Relaxed structures: Fm-3m MgO(100) on P-4m2 InGaAs2(001) [zincblende (100)]

4 cells of MgO(100) on 2 of InGaAs2(001), with [01-1] along [110]; the film is strained by −1.3% and −1.3% in the plane and +1.0% along its normal. The learned potential PET-MAD placed the film on the substrate, for up to three pairs of terminations. DFT then relaxed up to 6 Å on each side of the interface, with the rest of the substrate held and the rest of the film rigid, and the same atoms of each slab alone.

The strained slab of Fm-3m MgO(100) alone (36 Mg and 36 O atoms), relaxed in r2SCAN+rVV10:
72
Lattice="4.1287 4.1287 0 -4.1287 4.1287 0 0 0 30.24" pbc="T T F"
O -2.045 2.061 6.63
O -4.109 4.125 6.63
O 0.019 4.125 6.63
O -2.045 6.19 6.63
Mg 0.019 2.061 6.669
Mg -2.045 4.125 6.669
Mg 2.084 4.125 6.669
Mg 0.019 6.19 6.669
Mg -2.045 2.061 8.767
O 0.02 2.061 8.774
Mg -4.109 4.125 8.767
O -2.045 4.125 8.774
Mg 0.019 4.125 8.767
O 2.084 4.125 8.774
Mg -2.045 6.19 8.767
O 0.019 6.19 8.774
O -2.045 2.061 10.889
Mg 0.02 2.061 10.89
O -4.109 4.125 10.889
Mg -2.045 4.125 10.89
O 0.02 4.126 10.889
Mg 2.084 4.125 10.89
O -2.045 6.19 10.889
Mg 0.02 6.19 10.89
Mg -2.045 2.061 13.007
O 0.02 2.061 13.007
Mg -4.109 4.126 13.007
O -2.045 4.126 13.007
Mg 0.02 4.126 13.007
O 2.084 4.126 13.007
Mg -2.045 6.19 13.007
O 0.02 6.19 13.007
O -2.045 2.061 15.12
Mg 0.02 2.061 15.12
O -4.109 4.126 15.12
Mg -2.045 4.126 15.12
O 0.02 4.126 15.12
Mg 2.084 4.126 15.12
O -2.045 6.19 15.12
Mg 0.02 6.19 15.12
Mg -2.045 2.061 17.233
O 0.02 2.061 17.233
Mg -4.109 4.126 17.233
O -2.045 4.126 17.233
Mg 0.02 4.126 17.233
O 2.084 4.126 17.233
Mg -2.045 6.19 17.233
O 0.02 6.19 17.233
O -2.046 2.06 19.33
Mg 0.019 2.06 19.349
O -4.11 4.125 19.33
Mg -2.046 4.124 19.349
O 0.019 4.125 19.33
Mg 2.083 4.124 19.349
O -2.046 6.189 19.33
Mg 0.019 6.189 19.349
O 0.018 2.059 21.439
O -2.046 4.123 21.439
O 2.082 4.123 21.439
O 0.018 6.188 21.439
Mg -2.046 2.059 21.458
Mg -4.11 4.123 21.458
Mg 0.018 4.123 21.458
Mg -2.046 6.188 21.458
O -2.046 2.058 23.576
Mg 0.019 2.058 23.562
O -4.11 4.123 23.576
Mg -2.046 4.122 23.562
O 0.019 4.123 23.576
Mg 2.083 4.122 23.562
O -2.046 6.187 23.576
Mg 0.018 6.187 23.562

The interface (16 As, 8 Ga, 8 In, 36 Mg and 36 O atoms), relaxed in r2SCAN+rVV10:
104
Lattice="4.1287 4.1287 0 -4.1287 4.1287 0 0 0 56" pbc="T T F"
In 0 0.005 7.56
As 0.001 2.473 7.81
As 0.002 5.793 7.812
Ga -2.065 2.064 9.261
Ga 2.063 2.063 9.261
As -2.076 4.127 10.658
As 2.077 4.128 10.657
In 0 0 12.255
In 0 4.129 12.255
As 0 2.064 13.857
As 0 6.193 13.857
Ga -2.064 2.064 15.22
Ga 2.064 2.064 15.22
As -2.064 4.129 16.583
As 2.064 4.129 16.583
In 0 0 18.184
In 0 4.129 18.184
As 0 2.064 19.786
As 0 6.193 19.786
Ga -2.064 2.064 21.149
Ga 2.064 2.064 21.149
As -2.064 4.129 22.512
As 2.064 4.129 22.512
In 0 0 24.113
In 0 4.129 24.113
As -0.001 2.079 25.702
As -0.001 6.179 25.703
Ga -2.065 2.065 27.08
Ga 2.063 2.065 27.08
As -2.446 4.129 28.503
As 2.443 4.129 28.504
In -0.001 4.129 29.059
O -0.002 4.131 31.37
Mg -2.118 4.131 31.515
Mg 2.113 4.131 31.515
Mg -0.003 2.021 31.636
O -2.067 2.067 31.604
O 2.062 2.067 31.604
Mg -0.003 6.241 31.635
O -0.003 0.003 31.666
Mg -0.003 0.003 33.717
Mg -2.067 2.067 33.697
O -0.003 2.085 33.714
Mg 2.062 2.067 33.697
O -2.049 4.131 33.707
Mg -0.003 4.131 33.742
O 2.043 4.131 33.707
O -0.003 6.177 33.714
O -0.003 0.003 35.822
O -2.067 2.067 35.828
Mg -0.003 2.068 35.831
O 2.062 2.067 35.829
Mg -2.066 4.131 35.825
O -0.003 4.131 35.838
Mg 2.061 4.131 35.825
Mg -0.003 6.195 35.831
Mg -0.003 0.003 37.944
Mg -2.067 2.067 37.944
O -0.003 2.067 37.944
Mg 2.061 2.067 37.944
O -2.067 4.131 37.944
Mg -0.003 4.131 37.944
O 2.061 4.131 37.944
O -0.003 6.196 37.944
O -0.003 0.003 40.057
O -2.067 2.067 40.057
Mg -0.003 2.067 40.057
O 2.061 2.067 40.057
Mg -2.067 4.131 40.057
O -0.003 4.131 40.057
Mg 2.061 4.131 40.057
Mg -0.003 6.196 40.057
Mg -0.003 0.003 42.17
Mg -2.067 2.067 42.17
O -0.003 2.067 42.17
Mg 2.061 2.067 42.17
O -2.067 4.131 42.17
Mg -0.003 4.131 42.17
O 2.061 4.131 42.17
O -0.003 6.196 42.17
Mg -0.004 2.066 44.286
O 2.06 2.066 44.268
Mg -2.068 4.13 44.286
O -0.004 4.13 44.268
Mg 2.06 4.13 44.286
O 4.125 4.13 44.268
Mg -0.004 6.194 44.286
O 2.06 6.194 44.268
O -0.005 2.065 46.376
Mg 2.06 2.065 46.395
O -2.069 4.129 46.376
Mg -0.004 4.129 46.395
O 2.06 4.129 46.376
Mg 4.124 4.129 46.395
O -0.005 6.194 46.376
Mg 2.06 6.193 46.395
Mg -0.004 2.064 48.499
O 2.06 2.064 48.513
Mg -2.068 4.128 48.499
O -0.004 4.128 48.513
Mg 2.06 4.128 48.499
O 4.125 4.128 48.513
Mg -0.004 6.192 48.499
O 2.06 6.193 48.513
